Relaxed surfaces of Ba6IrPd2 (Pnnm)

Miller indices refer to the conventional cell with roughly a = 7.5 Å, b = 8.0 Å, c = 13.5 Å. A slab's termination, or an adsorbate's site, needn't be the most stable one. Unless it was free, the lattice is the bulk crystal's, which may come from another functional.

A (101) slab with O added as an adsorbate (24 Ba, 4 Ir, 1 O and 8 Pd atoms, net moment 2.8 μB), relaxed in r2SCAN with the first 18 atoms held:
37
Lattice="7.8992 0 0 0 15.3223 0 0 0 27.5507" pbc="T T F"
Ba 2.646 2.778 6.792
Ba 1.303 10.439 6.792
Ba 6.516 4.743 7.817
Ba 5.333 12.405 7.817
Pd 0.051 1.923 8.175
Pd 3.899 9.584 8.175
Ba 2.65 6.686 8.793
Ba 1.3 14.347 8.793
Ir 3.954 3.932 9.148
Ir 7.895 11.593 9.148
Ba 5.279 1.21 9.762
Ba 6.57 8.872 9.762
Pd 7.875 6.031 10.417
Pd 3.973 13.692 10.417
Ba 1.404 3.147 10.699
Ba 2.545 10.809 10.699
Ba 5.225 4.972 11.819
Ba 6.624 12.633 11.819
Ba 2.758 14.618 13.207
Ba 1.302 6.818 13.336
Pd 0.078 13.691 14.32
Ba 6.422 1.151 14.438
Ba 5.395 8.583 14.417
Pd 3.996 5.706 14.751
Ba 1.282 10.774 15.377
Ba 2.551 2.844 15.48
Ir 0.1 7.886 15.929
Ir 3.932 0.192 15.967
Ba 5.544 12.736 16.203
Ba 6.674 5.174 16.464
Pd 4.079 9.971 16.883
Pd 7.789 2.05 17.045
O 7.757 11.833 17.222
Ba 1.192 14.186 17.247
Ba 2.642 7.153 17.259
Ba 6.955 9.752 18.215
Ba 5.118 1.289 18.315

A (101) slab (24 Ba, 4 Ir and 8 Pd atoms, net moment 3 μB), relaxed in r2SCAN with the first 18 atoms held:
36
Lattice="7.8992 0 0 0 15.3223 0 0 0 27.5507" pbc="T T F"
Ba 2.646 2.778 6.792
Ba 1.303 10.439 6.792
Ba 6.516 4.743 7.817
Ba 5.333 12.405 7.817
Pd 0.051 1.923 8.175
Pd 3.899 9.584 8.175
Ba 2.65 6.686 8.793
Ba 1.3 14.347 8.793
Ir 3.954 3.932 9.148
Ir 7.895 11.593 9.148
Ba 5.279 1.21 9.762
Ba 6.57 8.872 9.762
Pd 7.875 6.031 10.417
Pd 3.973 13.692 10.417
Ba 1.404 3.147 10.699
Ba 2.545 10.809 10.699
Ba 5.225 4.972 11.819
Ba 6.624 12.633 11.819
Ba 1.277 6.854 13.233
Ba 2.672 14.517 13.232
Ba 6.494 1.014 14.356
Ba 5.351 8.681 14.351
Pd 3.925 5.795 14.638
Pd 0.024 13.453 14.637
Ba 2.622 2.953 15.295
Ba 1.331 10.617 15.29
Ir 3.944 0.233 15.903
Ir 0.006 7.895 15.904
Ba 6.597 5.142 16.263
Ba 5.246 12.799 16.262
Pd 7.843 2.242 16.885
Pd 4 9.901 16.884
Ba 2.566 7.079 17.237
Ba 1.384 14.739 17.236
Ba 5.251 1.384 18.261
Ba 6.596 9.042 18.259

A (101) slab with O2H added as an adsorbate (24 Ba, 1 H, 4 Ir, 2 O and 8 Pd atoms, net moment 2.2 μB), relaxed in r2SCAN with the first 18 atoms held:
39
Lattice="7.8992 0 0 0 15.3223 0 0 0 27.5507" pbc="T T F"
Ba 2.646 2.778 6.792
Ba 1.303 10.439 6.792
Ba 6.516 4.743 7.817
Ba 5.333 12.405 7.817
Pd 0.051 1.923 8.175
Pd 3.899 9.584 8.175
Ba 2.65 6.686 8.793
Ba 1.3 14.347 8.793
Ir 3.954 3.932 9.148
Ir 7.895 11.593 9.148
Ba 5.279 1.21 9.762
Ba 6.57 8.872 9.762
Pd 7.875 6.031 10.417
Pd 3.973 13.692 10.417
Ba 1.404 3.147 10.699
Ba 2.545 10.809 10.699
Ba 5.225 4.972 11.819
Ba 6.624 12.633 11.819
Ba 1.171 6.96 13.207
Ba 2.624 14.467 13.331
Pd 3.851 6.026 14.317
Ba 6.48 0.907 14.42
Ba 5.4 8.803 14.433
Pd 7.834 13.32 14.77
Ba 2.653 3.128 15.35
Ba 1.364 10.494 15.5
Ir 3.894 0.211 15.72
Ir 7.873 7.834 15.969
Ba 6.238 5.023 16.249
Ba 5.178 12.852 16.442
Pd 7.771 2.334 16.836
Pd 4.043 9.731 17.038
O 4.007 4.183 17.214
Ba 2.71 6.523 17.251
Ba 1.474 14.962 17.498
Ba 4.724 2.004 18.293
Ba 6.692 8.933 18.309
O 2.906 0.588 19.38
H 2.595 0.641 20.288

A (101) slab with O2H added as an adsorbate (24 Ba, 1 H, 4 Ir, 2 O and 8 Pd atoms, net moment 2.5 μB), relaxed in r2SCAN with the first 18 atoms held:
39
Lattice="7.8992 0 0 0 15.3223 0 0 0 27.5507" pbc="T T F"
Ba 2.646 2.778 6.792
Ba 1.303 10.439 6.792
Ba 6.516 4.743 7.817
Ba 5.333 12.405 7.817
Pd 0.051 1.923 8.175
Pd 3.899 9.584 8.175
Ba 2.65 6.686 8.793
Ba 1.3 14.347 8.793
Ir 3.954 3.932 9.148
Ir 7.895 11.593 9.148
Ba 5.279 1.21 9.762
Ba 6.57 8.872 9.762
Pd 7.875 6.031 10.417
Pd 3.973 13.692 10.417
Ba 1.404 3.147 10.699
Ba 2.545 10.809 10.699
Ba 5.225 4.972 11.819
Ba 6.624 12.633 11.819
Ba 1.279 6.861 13.226
Ba 2.647 14.541 13.201
Ba 6.497 1.022 14.325
Ba 5.33 8.671 14.327
Pd 0.023 13.476 14.621
Pd 3.907 5.774 14.672
Ba 1.322 10.653 15.259
Ba 2.612 2.937 15.392
Ir 3.983 0.149 15.706
Ir 7.896 7.932 15.871
Ba 5.25 12.779 16.148
Ba 6.615 5.199 16.249
Pd 7.758 2.309 16.856
Pd 3.985 9.927 16.855
Ba 2.547 7.136 17.233
Ba 1.48 14.843 17.374
H 1.601 2.445 18.214
Ba 6.581 9.093 18.233
Ba 5.012 1.338 18.328
O 2.571 2.373 18.497
O 2.637 1.044 19.164

A (101) slab with H added as an adsorbate (24 Ba, 1 H, 4 Ir and 8 Pd atoms, net moment 2.3 μB), relaxed in r2SCAN with the first 18 atoms held:
37
Lattice="7.8992 0 0 0 15.3223 0 0 0 27.5507" pbc="T T F"
Ba 2.646 2.778 6.792
Ba 1.303 10.439 6.792
Ba 6.516 4.743 7.817
Ba 5.333 12.405 7.817
Pd 0.051 1.923 8.175
Pd 3.899 9.584 8.175
Ba 2.65 6.686 8.793
Ba 1.3 14.347 8.793
Ir 3.954 3.932 9.148
Ir 7.895 11.593 9.148
Ba 5.279 1.21 9.762
Ba 6.57 8.872 9.762
Pd 7.875 6.031 10.417
Pd 3.973 13.692 10.417
Ba 1.404 3.147 10.699
Ba 2.545 10.809 10.699
Ba 5.225 4.972 11.819
Ba 6.624 12.633 11.819
Ba 2.728 14.534 13.229
Ba 1.272 6.878 13.256
Ba 6.496 1.071 14.371
Ba 5.334 8.662 14.351
Pd 0.052 13.547 14.518
Pd 3.93 5.788 14.653
Ba 2.619 2.933 15.323
Ba 1.263 10.717 15.441
Ir 3.959 0.24 15.929
Ir 0.004 7.904 15.917
Ba 6.613 5.15 16.286
Ba 5.407 12.782 16.293
Pd 7.858 2.211 16.926
Pd 4.008 9.93 16.882
Ba 2.565 7.089 17.226
Ba 1.369 14.644 17.214
H 7.612 11.606 17.517
Ba 6.665 9.256 18.224
Ba 5.215 1.411 18.268

A (101) slab with H added as an adsorbate (24 Ba, 1 H, 4 Ir and 8 Pd atoms, net moment 3 μB), relaxed in r2SCAN with the first 18 atoms held:
37
Lattice="7.8992 0 0 0 15.3223 0 0 0 27.5507" pbc="T T F"
Ba 2.646 2.778 6.792
Ba 1.303 10.439 6.792
Ba 6.516 4.743 7.817
Ba 5.333 12.405 7.817
Pd 0.051 1.923 8.175
Pd 3.899 9.584 8.175
Ba 2.65 6.686 8.793
Ba 1.3 14.347 8.793
Ir 3.954 3.932 9.148
Ir 7.895 11.593 9.148
Ba 5.279 1.21 9.762
Ba 6.57 8.872 9.762
Pd 7.875 6.031 10.417
Pd 3.973 13.692 10.417
Ba 1.404 3.147 10.699
Ba 2.545 10.809 10.699
Ba 5.225 4.972 11.819
Ba 6.624 12.633 11.819
Ba 1.292 6.839 13.221
Ba 2.662 14.54 13.216
Ba 6.49 1.022 14.339
Ba 5.373 8.698 14.419
Pd 3.938 5.797 14.642
Pd 0.021 13.476 14.622
Ba 2.607 2.962 15.312
Ba 1.36 10.668 15.33
Ir 3.93 0.246 15.894
Ir 0.018 7.922 15.952
Ba 6.585 5.096 16.243
Ba 5.237 12.838 16.218
Pd 7.826 2.229 16.888
Pd 4.005 9.954 16.967
Ba 2.633 7.106 17.245
Ba 1.367 14.741 17.236
H 7.834 7.141 17.459
Ba 5.233 1.365 18.268
Ba 6.595 9.261 18.338

A (101) slab with CO added as an adsorbate (24 Ba, 1 C, 4 Ir, 1 O and 8 Pd atoms, net moment 3.1 μB), relaxed in r2SCAN with the first 18 atoms held:
38
Lattice="7.8992 0 0 0 15.3223 0 0 0 27.5507" pbc="T T F"
Ba 2.646 2.778 6.792
Ba 1.303 10.439 6.792
Ba 6.516 4.743 7.817
Ba 5.333 12.405 7.817
Pd 0.051 1.923 8.175
Pd 3.899 9.584 8.175
Ba 2.65 6.686 8.793
Ba 1.3 14.347 8.793
Ir 3.954 3.932 9.148
Ir 7.895 11.593 9.148
Ba 5.279 1.21 9.762
Ba 6.57 8.872 9.762
Pd 7.875 6.031 10.417
Pd 3.973 13.692 10.417
Ba 1.404 3.147 10.699
Ba 2.545 10.809 10.699
Ba 5.225 4.972 11.819
Ba 6.624 12.633 11.819
Ba 1.33 6.835 13.23
Ba 2.611 14.583 13.172
Ba 6.462 0.991 14.318
Ba 5.327 8.683 14.515
Pd 0.013 13.438 14.603
Pd 3.918 5.804 14.691
Ba 1.364 10.617 15.29
Ba 2.562 2.966 15.365
Ir 3.892 0.232 15.846
Ir 7.844 7.802 16.137
Ba 5.167 12.845 16.083
Ba 6.523 4.941 16.249
Pd 7.787 2.11 16.907
Pd 3.939 10.045 17.036
Ba 1.342 14.652 17.226
Ba 2.686 7.156 17.418
C 7.66 7.186 17.881
Ba 5.202 1.216 18.277
Ba 6.585 9.716 18.513
O 0.152 7.426 19.034
